Relaxed structures: Ru(0001) on CaSnO3(001) (orthorhombic perovskite structure)

The metal film is strained to fit the substrate, and the learned potential PET-MAD placed it. DFT then relaxed the substrate's upper half and the film's two nearest planes, with the rest of the film rigid.

The interface (16 Ca, 48 O, 56 Ru and 16 Sn atoms), relaxed in r2SCAN+rVV10:
136
Lattice="5.6703 7.8699 0 -5.6703 7.8699 0 0 0 29.2668" pbc="T T F"
O -0.964 3.852 5.5
O -0.965 7.945 5.5
O 4.706 7.945 5.5
O -0.964 11.722 5.5
O -3.133 5.899 5.723
O 2.537 5.899 5.723
Ca 0.145 5.899 5.983
Ca 0.145 13.769 5.983
Ca 0.12 1.964 6.239
Ca 0.12 9.834 6.239
Sn -2.663 4.014 6.45
Sn -2.663 11.884 6.45
Sn -2.663 7.784 6.45
Sn 3.007 7.784 6.45
O -3.16 9.834 6.548
O 2.511 9.834 6.548
O 1.186 4.285 7.424
O -4.485 7.514 7.425
O 1.186 7.514 7.425
O 1.186 12.154 7.424
O -1.792 4.288 8.237
O -1.792 7.513 8.238
O 3.878 7.513 8.238
O -1.792 12.158 8.237
O -0.253 1.965 8.521
O -0.253 9.835 8.521
Sn 0.017 3.926 9.112
Sn -5.653 7.876 9.113
Sn 0.017 7.875 9.113
Sn 0.017 11.796 9.112
Ca -3.151 5.899 9.153
Ca 2.519 5.899 9.153
Ca -2.563 9.836 9.19
Ca 3.108 9.836 9.19
O 0.235 5.901 9.661
O 0.235 13.771 9.661
O 1.697 3.507 10.229
O -3.973 8.297 10.229
O 1.697 8.297 10.229
O 1.697 11.377 10.229
O -1.077 3.495 10.818
O -1.093 8.299 10.807
O 4.563 8.283 10.798
O -1.087 11.405 10.82
O -2.545 5.889 11.371
O 3.035 5.897 11.358
Ca 0.334 1.92 11.784
Ca 0.327 9.849 11.757
Sn -2.772 3.921 11.882
Sn 2.873 7.848 11.871
Sn -2.794 7.872 11.869
Sn -2.772 11.816 11.904
Ca -0.203 13.767 12.021
Ca -0.201 5.894 12.058
O 2.63 9.813 12.334
O -3.04 9.863 12.353
O -4.461 7.468 12.993
O 1.304 12.213 13.117
O 1.319 4.399 13.217
O 1.257 7.453 13.193
O -1.571 4.218 13.533
O -1.642 7.527 13.512
O 4.098 7.475 13.502
O -1.526 12.325 13.522
O -0.302 9.877 13.898
O -0.031 1.949 14.041
Ca 3.31 9.664 14.41
Ca -2.897 5.91 14.515
Ca 2.675 5.941 14.54
Ca -2.607 9.868 14.519
Sn 0.068 11.743 14.746
Sn 0.035 3.883 14.814
Sn -5.556 7.879 14.77
Sn -0.052 8 14.766
O -0.309 5.918 15.18
O 0.523 13.798 15.243
O -3.639 8.22 15.636
O 2.602 8.06 15.867
O -2.758 11.725 15.95
O 2.952 11.124 16.008
Ru 4.271 7.956 17.164
Ru 1.338 3.975 17.257
Ru -0.562 5.82 17.311
Ru 2.181 9.576 17.332
Ru -1.095 2.959 17.354
Ru -3.016 4.686 17.406
Ru -2.718 7.392 17.381
Ru -0.295 8.525 17.386
Ru -4.631 9.086 17.375
Ru 0.188 11.362 17.41
Ru -1.884 12.949 17.412
Ru 0.511 14.043 17.396
Ru 1.838 7 17.45
Ru -2.226 10.341 17.472
Ru 0.476 2.727 19.409
Ru -1.518 4.473 19.43
Ru 0.897 5.537 19.414
Ru 3.346 6.679 19.444
Ru -1.138 7.203 19.423
Ru -5.601 7.817 19.42
Ru -3.147 8.925 19.449
Ru 3.724 9.455 19.422
Ru -3.576 6.132 19.452
Ru 1.288 8.387 19.491
Ru -0.71 10.046 19.46
Ru 1.723 11.177 19.464
Ru -2.775 11.743 19.514
Ru -0.325 12.851 19.458
Ru -1.029 2.929 21.553
Ru 1.401 4.053 21.553
Ru -3.054 4.615 21.553
Ru -0.624 5.74 21.553
Ru 1.806 6.864 21.553
Ru -2.649 7.426 21.553
Ru 4.237 7.988 21.553
Ru -0.219 8.55 21.553
Ru -4.674 9.113 21.553
Ru 2.211 9.675 21.553
Ru -2.244 10.237 21.553
Ru 0.186 11.361 21.553
Ru -1.839 13.048 21.553
Ru 0.591 14.172 21.553
Ru 0.456 2.742 23.681
Ru -1.569 4.428 23.681
Ru 0.861 5.552 23.681
Ru -3.594 6.115 23.681
Ru 3.291 6.677 23.681
Ru -1.164 7.239 23.681
Ru -5.619 7.801 23.681
Ru 1.266 8.363 23.681
Ru -3.189 8.925 23.681
Ru 3.696 9.487 23.681
Ru -0.759 10.05 23.681
Ru 1.671 11.174 23.681
Ru -2.784 11.736 23.681
Ru -0.354 12.86 23.681

The strained film alone (56 Ru atoms), relaxed in r2SCAN+rVV10:
56
Lattice="5.6703 7.8699 0 -5.6703 7.8699 0 0 0 29.2668" pbc="T T F"
Ru -1.052 2.887 17.4
Ru 1.379 4.001 17.4
Ru -3.021 4.659 17.385
Ru -0.591 5.781 17.383
Ru 1.835 6.91 17.386
Ru -2.674 7.379 17.4
Ru 4.266 8.021 17.388
Ru -0.244 8.505 17.398
Ru -4.644 9.154 17.386
Ru 2.188 9.624 17.398
Ru -2.21 10.282 17.386
Ru 0.217 11.401 17.389
Ru -1.861 13 17.4
Ru 0.57 14.122 17.397
Ru 0.488 2.723 19.436
Ru -1.509 4.444 19.432
Ru 0.921 5.567 19.431
Ru -3.561 6.096 19.436
Ru 3.351 6.692 19.43
Ru -1.131 7.222 19.436
Ru -5.56 7.811 19.43
Ru 1.299 8.344 19.438
Ru -3.129 8.942 19.431
Ru 3.729 9.467 19.436
Ru -0.699 10.06 19.432
Ru 1.733 11.19 19.433
Ru -2.752 11.717 19.436
Ru -0.32 12.848 19.436
Ru -1.029 2.929 21.553
Ru 1.401 4.053 21.553
Ru -3.054 4.615 21.553
Ru -0.624 5.74 21.553
Ru 1.806 6.864 21.553
Ru -2.649 7.426 21.553
Ru 4.237 7.988 21.553
Ru -0.219 8.55 21.553
Ru -4.674 9.113 21.553
Ru 2.211 9.675 21.553
Ru -2.244 10.237 21.553
Ru 0.186 11.361 21.553
Ru -1.839 13.048 21.553
Ru 0.591 14.172 21.553
Ru 0.456 2.742 23.681
Ru -1.569 4.428 23.681
Ru 0.861 5.552 23.681
Ru -3.594 6.115 23.681
Ru 3.291 6.677 23.681
Ru -1.164 7.239 23.681
Ru -5.619 7.801 23.681
Ru 1.266 8.363 23.681
Ru -3.189 8.925 23.681
Ru 3.696 9.487 23.681
Ru -0.759 10.05 23.681
Ru 1.671 11.174 23.681
Ru -2.784 11.736 23.681
Ru -0.354 12.86 23.681

The substrate's slab alone (16 Ca, 48 O and 16 Sn atoms), relaxed in r2SCAN+rVV10:
80
Lattice="5.6703 7.8699 0 -5.6703 7.8699 0 0 0 29.2668" pbc="T T F"
O -0.964 3.852 5.5
O -0.965 7.945 5.501
O 4.706 7.945 5.501
O -0.964 11.722 5.5
O -3.133 5.899 5.723
O 2.537 5.899 5.723
Ca 0.145 5.899 5.983
Ca 0.145 13.769 5.983
Ca 0.12 1.964 6.239
Ca 0.12 9.834 6.239
Sn -2.663 4.014 6.45
Sn -2.663 11.884 6.45
Sn -2.663 7.784 6.45
Sn 3.007 7.784 6.45
O -3.16 9.834 6.548
O 2.511 9.834 6.548
O 1.186 4.285 7.424
O -4.485 7.514 7.425
O 1.186 7.514 7.425
O 1.186 12.154 7.424
O -1.792 4.288 8.237
O -1.792 7.513 8.238
O 3.878 7.513 8.238
O -1.792 12.158 8.237
O -0.253 1.965 8.521
O -0.253 9.835 8.521
Sn 0.017 3.926 9.112
Sn -5.653 7.876 9.113
Sn 0.017 7.875 9.113
Sn 0.017 11.796 9.112
Ca -3.151 5.899 9.153
Ca 2.519 5.899 9.153
Ca -2.563 9.836 9.19
Ca 3.108 9.836 9.19
O 0.235 5.901 9.661
O 0.235 13.771 9.661
O 1.697 3.507 10.229
O -3.973 8.297 10.229
O 1.697 8.297 10.229
O 1.697 11.377 10.229
O -1.137 3.491 10.815
O -1.137 8.311 10.815
O 4.533 8.311 10.815
O -1.137 11.361 10.815
O -2.594 5.901 11.375
O 3.076 5.901 11.375
Ca 0.279 1.966 11.85
Ca 0.279 9.836 11.85
Sn -2.813 3.925 11.928
Ca -0.311 5.901 11.891
Sn -2.813 7.877 11.928
Sn 2.857 7.877 11.928
Sn -2.813 11.795 11.928
Ca -0.311 13.771 11.891
O -3.088 9.836 12.524
O 2.583 9.836 12.524
O 1.049 4.291 12.804
O -4.621 7.511 12.804
O 1.049 7.511 12.804
O 1.049 12.161 12.804
O -1.643 4.288 13.614
O -1.643 7.515 13.614
O 4.027 7.515 13.615
O -1.643 12.158 13.614
O -0.322 1.966 14.498
O -0.322 9.836 14.498
Sn 0.178 4.016 14.592
Sn -5.492 7.786 14.591
Sn 0.178 7.786 14.591
Sn 0.178 11.886 14.592
Ca -2.71 9.836 14.803
Ca 2.961 9.836 14.803
Ca -2.685 5.901 15.055
Ca 2.985 5.901 15.055
O -0.292 5.901 15.319
O -0.292 13.771 15.319
O 1.878 3.855 15.54
O -3.793 7.948 15.54
O 1.878 7.947 15.54
O 1.878 11.725 15.54

The strained film alone (56 Ru atoms), relaxed in r2SCAN+rVV10:
56
Lattice="5.6703 7.8699 0 -5.6703 7.8699 0 0 0 29.2668" pbc="T T F"
Ru 0.478 1.891 17.842
Ru -1.547 3.577 17.842
Ru 0.883 4.701 17.842
Ru -3.572 5.263 17.842
Ru 3.313 5.826 17.842
Ru -1.142 6.388 17.842
Ru 1.288 7.512 17.842
Ru -3.167 8.074 17.842
Ru 3.718 8.636 17.842
Ru -0.737 9.198 17.842
Ru 1.693 10.323 17.842
Ru -2.762 10.885 17.842
Ru -0.332 12.009 17.842
Ru 0.073 14.82 17.842
Ru -0.02 3.393 19.885
Ru 2.41 4.517 19.885
Ru -2.045 5.079 19.885
Ru 0.385 6.203 19.885
Ru -4.07 6.765 19.885
Ru 2.815 7.328 19.885
Ru -1.64 7.89 19.885
Ru 5.245 8.452 19.885
Ru 0.79 9.014 19.885
Ru -3.665 9.576 19.885
Ru 3.22 10.138 19.885
Ru -1.235 10.7 19.885
Ru 1.195 11.825 19.885
Ru -0.83 13.511 19.885
Ru 0.469 1.895 22.002
Ru -1.556 3.581 22.002
Ru 0.874 4.705 22.002
Ru -3.581 5.268 22.002
Ru 3.304 5.83 22.002
Ru -1.151 6.392 22.002
Ru 1.279 7.516 22.002
Ru -3.176 8.078 22.002
Ru 3.709 8.64 22.002
Ru -0.746 9.203 22.002
Ru 1.684 10.327 22.002
Ru -2.771 10.889 22.002
Ru -0.341 12.013 22.002
Ru 0.064 14.824 22.002
Ru -0.071 3.394 24.13
Ru 2.359 4.518 24.13
Ru -2.096 5.08 24.13
Ru 0.334 6.205 24.13
Ru -4.121 6.767 24.13
Ru 2.764 7.329 24.13
Ru -1.691 7.891 24.13
Ru 5.194 8.453 24.13
Ru 0.739 9.015 24.13
Ru -3.716 9.577 24.13
Ru 3.169 10.14 24.13
Ru -1.286 10.702 24.13
Ru 1.144 11.826 24.13
Ru -0.881 13.512 24.13
